Relaxed structures: IrPd on amorphous SiO2

The learned potential PET-MAD made the oxide and the electrode by melting and quenching. DFT then relaxed the atoms toward forces of 0.1 eV/Å.

A periodic stack of oxide and electrode (Ir42O68Pd42Si34), relaxed in r2SCAN:
186
Lattice="10.5 0 0 0 10.5 0 0 0 25.3282" pbc="T T T"
Si 5.837 3.996 0.219
O 8.224 1.71 0.313
Si 3.093 5.039 0.307
O 4.63 8.736 0.505
O 2.294 3.647 0.631
O 8.481 6.237 0.734
Si 10.108 6.188 0.705
O 7.209 8.937 0.653
Si 3.354 9.763 0.691
O 4.601 4.817 0.8
O 10.473 4.617 0.852
O 0.201 1.911 1.056
O 2.553 6.298 1.125
O 2.04 8.893 1.055
O 7.007 3.971 1.346
Si 0.872 3.379 1.356
Si 9.218 1.386 1.54
Si 7.691 5.346 1.828
O 3.522 0.363 1.886
O 0.289 7.106 1.887
Si 1.868 7.528 1.881
O 9.069 10.294 1.958
Si 7.572 9.597 2.092
O 6.653 0.378 2.441
O 6.491 6.212 2.469
O 8.782 2.323 2.782
O 8.854 5.102 2.915
O 0.994 3.379 2.98
O 4.97 2.214 3.235
Si 3.793 1.03 3.349
O 2.651 7.83 3.296
O 7.266 8.537 3.318
O 2.761 5.321 3.697
Si 6.09 1.103 3.774
Si 6.579 7.125 3.782
O 2.4 1.438 4.082
O 4.834 0.131 4.305
Si 1.202 2.509 4.331
Si 3.416 6.75 4.257
Si 8.756 2.349 4.396
O 5.027 7.083 4.37
Si 8.99 5.309 4.497
O 7.353 1.533 4.734
O 10.28 1.826 4.786
O 0.055 5.703 4.803
O 7.743 6.408 4.772
Si 1.645 5.273 4.949
O 8.618 3.829 5.076
O 1.641 3.689 5.408
O 2.538 6.501 5.679
Pd 7.764 6.778 6.947
Pd 1.668 0.269 7.234
Pd 1.717 3.417 7.733
Pd 6.907 4.329 7.885
Pd 4.344 5.377 7.903
Pd 4.722 2.658 7.98
Pd 4.353 10.425 7.964
Pd 10.286 6.908 8.109
Pd 7.166 1.443 8.224
Pd 2.52 8.34 8.206
Pd 9.6 4.191 8.26
Pd 5.423 7.874 8.271
Ir 7.967 8.764 8.64
Ir 0.021 9.383 8.744
Ir 10.462 1.54 8.81
Pd 2.028 5.76 9.176
Pd 2.687 1.503 9.35
Ir 8.065 6.244 9.396
Ir 6.131 10.194 9.863
Ir 8.737 0.206 10.074
Ir 6.291 3.07 10.08
Ir 5.723 5.535 10.09
Ir 0.85 3.48 10.196
Pd 3.624 3.861 10.153
Ir 8.804 2.738 10.39
Ir 3.845 7.245 10.407
Ir 3.441 9.691 10.427
Ir 10.249 5.773 10.523
Ir 1.343 7.979 10.648
Ir 0.944 0.103 10.819
Ir 6.554 7.935 10.767
Pd 9.203 8.324 11.036
Pd 4.534 1.536 11.348
Pd 7.75 4.854 11.628
Ir 7.077 1.141 11.806
Ir 2.105 2.37 11.986
Pd 2.415 5.195 12.137
Pd 5.154 4.017 12.441
Ir 5.289 9.623 12.39
Ir 5.231 6.684 12.469
Pd 9.706 1.207 12.573
Pd 10.295 3.944 12.643
Ir 0.19 6.7 12.789
Ir 2.83 10.488 12.757
Pd 7.954 6.998 13.017
Pd 2.776 7.776 13.005
Pd 0.204 9.281 12.99
Ir 7.751 2.941 13.335
Ir 7.715 9.609 13.281
Pd 5.386 1.705 13.947
Ir 3.027 3.46 14.13
Ir 1.247 1.643 14.305
Ir 4.15 5.702 14.505
Pd 6.751 5.109 14.572
Ir 1.6 5.678 14.711
Ir 5.907 7.93 14.694
Pd 9.409 5.454 14.762
Ir 4.383 9.929 14.837
Ir 9.541 2.595 15.01
Ir 1.827 9.789 15.069
Ir 0.31 7.829 15.217
Pd 9.633 10.396 15.293
Ir 8.325 8.149 15.423
Ir 6.894 10.474 15.466
Ir 3.386 1.563 15.803
Ir 7.105 2.587 15.768
Pd 3.263 7.752 15.809
Ir 4.809 3.691 16.027
Ir 1.057 3.607 16.11
Ir 5.448 6.23 16.654
Pd 0.984 1.027 17.033
Ir 9.098 4.028 17.018
Ir 7.946 6.221 16.968
Pd 2.885 5.456 17.118
Pd 0.257 6.053 17.23
Pd 8.757 1.403 17.369
Pd 3.565 10.056 17.428
Pd 5.515 1.434 17.456
Pd 1.377 8.567 17.585
Pd 9.259 8.427 17.762
Pd 2.921 2.903 17.92
Pd 6.531 8.357 17.857
Pd 6.606 4.088 17.981
Pd 3.954 7.593 18.42
O 6.276 10.319 18.787
O 8.626 0.699 19.62
Si 6.067 7.36 19.833
O 1.014 0.778 19.851
O 5.765 5.73 19.929
Si 7.027 0.428 20.046
O 3.687 1.386 20.167
O 6.317 1.854 20.419
O 0.756 4.558 20.375
Si 9.986 0.882 20.482
Si 2.287 0.988 20.886
O 5.096 8.299 20.906
Si 4.86 2.129 21.045
O 7.319 7.531 21.006
O 4.582 3.715 21.068
O 9.864 2.356 21.182
Si 5.569 4.968 21.341
Si 0.624 3.327 21.496
O 6.982 10.092 21.459
O 9.994 10.143 21.498
Si 0.957 5.636 21.617
O 2.469 6.162 21.615
O 1.868 2.317 21.733
O 6.988 4.385 21.871
O 0.009 6.906 21.922
Si 6.419 8.613 21.855
O 2.58 10.233 21.854
O 4.92 6.007 22.409
O 4.71 1.553 22.565
O 0.629 4.422 22.717
Si 3.44 6.468 22.87
Si 9.988 9.893 23.077
O 8.419 6.079 23.217
O 7.157 1.712 23.251
Si 7.72 4.66 23.286
Si 9.623 7.104 23.277
O 3.222 8.036 23.271
Si 2.48 9.485 23.286
O 9.025 8.621 23.366
O 6.191 8.447 23.476
O 0.907 9.36 23.599
O 9.626 0.828 23.725
O 8.797 3.513 23.747
Si 5.676 1.51 23.851
Si 8.513 1.948 24.071
O 3.042 5.471 24.084
O 6.516 4.804 24.342
O 3.068 10.369 24.529
O 0.037 6.779 24.588
O 5.723 0.164 24.681
Si 5.963 9.113 24.948
O 5.292 2.604 24.971

A periodic stack of oxide and electrode (Ir42O68Pd42Si34), relaxed in r2SCAN:
186
Lattice="10.5 0 0 0 10.5 0 0 0 27.1373" pbc="T T T"
O 4.848 4.903 0.232
Si 2.954 8.027 0.395
Si 4.705 3.359 0.684
O 6.211 2.788 0.841
O 8.878 3.49 0.786
Si 10.244 4.383 0.883
Si 5.338 6.268 0.954
O 6.684 9.574 1.032
O 1.082 3.519 1.197
O 4.028 7.168 1.253
O 2.326 9.122 1.39
Si 7.651 2.784 1.593
O 8.062 1.241 1.82
O 2.007 1.195 1.888
O 3.703 3.28 1.968
O 10.005 5.427 2.096
Si 2.156 2.778 2.153
Si 7.451 10.306 2.247
O 6.225 5.867 2.255
Si 2.041 10.212 2.527
O 8.639 9.316 2.687
O 7.371 3.556 2.997
O 0.643 9.849 3.219
O 6.425 0.057 3.471
Si 6.88 5.024 3.481
Si 9.8 5.915 3.621
O 1.823 3.125 3.697
O 10.192 7.464 3.718
Si 9.859 9.023 3.696
O 3.175 10.228 3.686
O 8.231 5.737 4.048
O 4.284 7.162 4.259
O 5.686 4.873 4.591
O 0.365 5.152 4.582
O 10.058 1.525 4.77
Si 1.598 4.167 4.906
Si 4.41 5.737 5.091
Si 6.22 10.498 5.074
O 3.018 4.918 5.204
O 9.428 9.489 5.192
Si 3.339 0.027 5.266
O 4.808 0.733 5.454
O 6.022 8.92 5.484
Si 4.668 8.037 5.621
Si 9.149 0.495 5.717
O 7.536 0.681 5.774
O 2.078 0.841 5.839
Si 0.697 1.683 5.983
O 3.445 9.054 6.003
O 1.136 3.236 6.175
O 4.765 6.614 6.479
O 10.122 0.913 7.016
Pd 3.008 4.819 8.448
Pd 0.291 4.864 8.427
Pd 0.381 7.731 8.428
Pd 2.997 8.596 8.458
Pd 8.323 3.813 8.836
Pd 5.518 6.393 8.842
Pd 8.382 6.427 8.817
Pd 8.438 9.045 8.841
Pd 5.45 1.165 8.886
Pd 8.429 1.218 8.855
Pd 5.507 3.767 8.862
Pd 5.579 9.021 8.867
Ir 1.721 6.362 10.261
Ir 1.618 3.751 10.494
Ir 3.885 2.451 10.643
Ir 1.587 8.986 10.554
Ir 3.836 10.399 10.609
Ir 6.947 2.47 10.699
Ir 6.952 7.696 10.742
Pd 6.972 10.345 10.676
Ir 9.807 2.465 10.815
Ir 4.103 5.099 10.804
Ir 6.91 5.078 10.783
Ir 9.704 5.112 10.811
Ir 4.049 7.738 10.751
Ir 9.714 7.746 10.818
Ir 9.845 10.386 10.79
Pd 5.51 1.134 12.597
Ir 5.573 6.41 12.623
Ir 0.334 1.15 12.746
Pd 8.193 1.142 12.696
Pd 2.86 1.162 12.689
Ir 5.561 3.739 12.652
Ir 8.216 3.79 12.685
Pd 0.417 6.405 12.745
Ir 8.243 6.378 12.674
Pd 5.577 9.04 12.672
Pd 8.227 9.027 12.725
Ir 2.938 9.051 12.738
Ir 0.33 3.759 12.78
Pd 2.935 3.787 12.779
Ir 2.998 6.464 12.757
Ir 0.386 9.093 12.786
Ir 6.864 2.458 14.688
Ir 1.708 7.745 14.739
Pd 6.92 7.685 14.745
Pd 4.3 10.35 14.736
Pd 1.643 2.506 14.813
Ir 4.307 2.495 14.77
Pd 9.542 2.481 14.762
Pd 4.278 5.096 14.844
Pd 6.915 5.069 14.774
Ir 9.542 5.087 14.772
Ir 4.287 7.67 14.765
Pd 9.541 7.692 14.757
Pd 9.525 10.348 14.802
Ir 1.65 10.355 14.827
Ir 6.923 10.365 14.791
Pd 1.641 5.117 14.871
Ir 5.583 1.302 16.703
Ir 8.21 1.254 16.735
Ir 2.967 8.935 16.7
Pd 5.625 8.957 16.723
Ir 0.344 1.264 16.837
Ir 2.964 1.294 16.791
Ir 0.34 8.846 16.778
Ir 8.261 8.914 16.794
Ir 9.552 6.327 16.992
Ir 6.909 3.613 17.051
Ir 4.29 3.697 17.063
Ir 9.463 3.823 17.056
Ir 4.284 6.425 17.091
Pd 6.948 6.364 17.114
Pd 1.614 3.722 17.249
Pd 1.656 6.457 17.17
Pd 1.676 10.299 18.618
Pd 4.29 10.336 18.684
Pd 9.534 10.319 18.669
Pd 6.891 10.359 18.677
Pd 5.526 5.04 18.973
Pd 5.448 2.346 19.108
Pd 8.28 2.356 19.056
Pd 5.671 7.774 19.072
Pd 3.005 7.865 19.083
O 9.983 7.236 19.822
O 0.461 1.911 20.623
O 10.384 4.665 20.763
Si 0.048 8.414 20.898
Si 9.849 6.158 21.086
O 1.188 9.646 21.066
Si 10.257 3.178 21.395
O 9.162 9.097 21.424
O 8.68 2.805 21.49
Si 1.004 0.701 21.617
O 8.358 6.034 21.749
O 0.312 7.161 22.002
O 6.088 2.659 22.08
O 2.29 1.437 22.311
O 7.698 0.438 22.366
Si 7.577 2.025 22.386
O 3.194 6.779 22.351
O 6.009 7.2 22.463
O 10.336 0.534 22.747
Si 9.026 10.08 22.688
O 2.891 4.158 22.803
O 0.463 3.244 22.871
Si 7.28 6.283 22.934
Si 2.009 2.826 23.159
Si 4.545 7.291 23.165
O 6.584 4.927 23.438
Si 2.915 5.618 23.524
Si 6.191 3.397 23.578
O 4.346 8.776 23.748
O 7.569 2.57 23.945
O 8.95 9.343 24.095
O 8.002 6.926 24.227
O 4.29 6.111 24.314
O 4.939 3.084 24.508
O 1.704 5.67 24.596
O 2.378 2.46 24.689
O 4.188 0.554 24.95
Si 8.949 8 24.974
Si 3.867 2.097 25.215
O 10.42 7.415 25.206
Si 4.543 9.507 25.172
O 6.079 9.347 25.641
Si 0.885 6.303 25.851
O 3.611 8.832 26.298
O 8.384 8.418 26.434
O 0.015 5.167 26.627
O 3.928 2.423 26.775
O 1.846 7.011 26.943
Si 6.848 8.629 26.868
O 6.264 7.145 27.114

A periodic stack of oxide and electrode (Ir42O68Pd42Si34), relaxed in r2SCAN:
186
Lattice="10.5 0 0 0 10.5 0 0 0 27.8157" pbc="T T T"
O 4.804 2.196 0.027
O 7.8 9.098 0.68
Si 9.166 8.23 0.853
Si 6.313 9.624 0.991
O 2.787 0.918 1.072
Si 5.386 2.06 1.526
O 10.152 9.311 1.498
O 6.181 0.65 1.622
O 9.355 6.897 1.782
O 5.813 8.491 2.002
O 6.002 3.507 2.052
O 0.583 1.037 2.189
O 3.69 5.089 2.344
O 1.529 6.761 2.292
Si 2.16 1.371 2.533
O 4.095 2.333 2.604
Si 10.119 10.381 2.682
Si 0.008 6.369 2.816
Si 4.63 3.9 2.922
O 10.485 4.758 3.002
O 8.655 0.481 3.143
Si 2.89 6.329 3.08
O 1.748 2.81 3.259
O 3.954 7.505 3.374
Si 5.456 8.084 3.491
O 2.709 0.261 3.617
Si 0.427 3.502 3.936
O 0.201 9.685 4.018
O 9.547 2.68 4.19
O 6.487 7.046 4.233
O 10.171 7.012 4.257
O 5.582 9.442 4.373
Si 8.563 1.427 4.483
O 4.861 4.222 4.465
O 2.361 5.915 4.527
O 7.01 1.841 4.83
Si 3.001 0.298 5.208
O 4.143 1.476 5.308
O 0.984 3.91 5.417
Si 0.077 10.09 5.577
O 9.276 0.585 5.715
Si 5.689 1.718 5.828
Si 6.831 6.88 5.839
O 1.5 0.385 5.914
Si 1.839 5.208 5.869
Si 10.031 7.145 5.86
O 3.697 9.53 6.019
Si 5.338 9.453 5.986
Si 4.85 4.481 6.079
O 8.432 6.788 6.142
O 10.335 8.681 6.34
O 5.96 5.623 6.368
O 0.712 6.209 6.538
O 5.985 0.311 6.613
O 3.308 4.83 6.567
O 6.147 8.188 6.58
O 5.496 3.094 6.661
Pd 1.404 1.334 8.213
Pd 9.098 1.819 8.273
Pd 2.403 9.397 8.659
Pd 6.661 0.83 8.9
Pd 4.013 2.082 8.933
Pd 6.98 8.593 9.02
Pd 3.991 5.015 9.158
Pd 7.259 5.962 9.33
Pd 6.372 3.457 9.512
Pd 1.682 3.722 9.58
Pd 9.31 4.167 9.672
Pd 9.828 7.239 9.718
Pd 9.113 10.024 9.707
Pd 4.671 9.955 9.836
Pd 4.753 7.32 10.131
Ir 2.096 7.318 10.204
Ir 0.177 1.703 10.359
Ir 7.988 1.908 10.813
Ir 0.931 9.555 10.781
Ir 2.612 0.979 10.888
Ir 3.824 3.478 11.158
Ir 0.647 5.452 11.186
Ir 7.081 7.576 11.337
Ir 5.467 1.511 11.396
Pd 5.962 5.165 11.57
Ir 7.135 10.058 11.572
Ir 3.322 9.107 11.88
Ir 8.786 5.822 11.965
Ir 9.367 8.483 12.027
Ir 3.208 5.776 12.086
Ir 9.458 3.284 12.168
Pd 9.669 0.562 12.419
Pd 1.479 3.051 12.403
Ir 1.371 7.655 12.656
Ir 5.041 7.438 12.878
Ir 6.947 2.996 13.009
Ir 3.573 1.721 13.126
Ir 5.261 10.195 13.283
Ir 1.532 10.264 13.455
Ir 4.644 4.052 13.597
Ir 1.231 5.316 13.751
Pd 7.341 8.392 13.867
Ir 9.816 7.029 14.047
Pd 6.803 5.614 14.094
Pd 7.675 0.709 14.171
Ir 9.219 4.56 14.277
Ir 3.385 8.795 14.476
Pd 10.379 2.015 14.559
Ir 9.712 9.541 14.567
Pd 3.519 6.171 14.782
Ir 2.493 3.307 14.947
Ir 5.506 1.934 15.004
Ir 3.054 0.768 15.391
Ir 7.522 3.417 15.671
Pd 5.721 7.35 15.954
Ir 5.306 9.956 15.963
Ir 0.516 4.359 16.088
Pd 8.359 6.62 16.099
Pd 0.977 6.939 16.083
Ir 1.281 9.565 16.06
Pd 5.32 4.621 16.221
Ir 7.765 9.181 16.326
Ir 9.625 0.465 16.815
Ir 7.15 1.16 16.879
Ir 1.26 1.885 16.886
Ir 3.883 2.572 17.041
Pd 3.223 7.919 17.026
Ir 2.889 4.996 17.079
Ir 9.338 2.958 17.382
Pd 10.046 8.455 17.732
Pd 3.019 10.454 17.941
Pd 7.349 4.791 17.983
Pd 9.787 5.749 18.137
Pd 4.904 6.303 18.398
Pd 7.47 7.426 18.446
Pd 5.315 9.007 18.384
Ir 1.049 3.955 18.539
Pd 5.322 1.12 18.718
Pd 7.933 10.207 18.838
Pd 1.81 6.486 18.863
Pd 5.065 3.735 18.986
Pd 7.593 2.385 19.198
Pd 10.446 1.579 19.285
Pd 2.749 2.276 19.387
O 9.147 9.291 20.502
O 1.58 8.561 20.928
O 7.197 7.684 21.339
Si 0.137 9.216 21.278
O 0.47 0.304 21.416
O 4.413 8.31 21.422
O 2.757 6.348 21.637
Si 2.836 7.958 21.785
Si 8.331 8.745 21.838
O 5.32 5.854 21.939
Si 5.709 7.44 21.986
O 1.017 2.69 22.297
Si 3.842 5.522 22.535
O 9.839 8.422 22.511
O 3.287 4.016 22.561
Si 0.534 1.218 22.733
O 7.566 9.711 22.908
Si 1.835 3.733 23.231
O 2.584 8.307 23.363
O 5.886 7.873 23.548
O 0.973 5.081 23.567
O 9.677 1.165 23.677
O 1.42 0.462 23.907
O 3.84 6.134 24.054
Si 6.762 9.073 24.19
O 2.103 3.016 24.646
Si 3.052 7.427 24.663
Si 0.099 0.516 24.907
O 9.851 6.756 24.902
Si 0.628 5.759 25.023
O 5.744 10.076 24.956
O 7.846 8.452 25.22
O 10.194 9.552 25.423
O 1.822 6.763 25.486
Si 9.381 8.143 25.631
O 3.847 8.389 25.688
O 0.264 1.681 26.039
Si 1.232 3.013 26.007
O 0.48 4.472 26.055
Si 4.613 9.758 26.098
O 3.542 0.467 26.339
O 2.322 2.79 27.17
O 9.553 7.776 27.186
Si 3.33 1.573 27.518
O 5.404 9.551 27.487
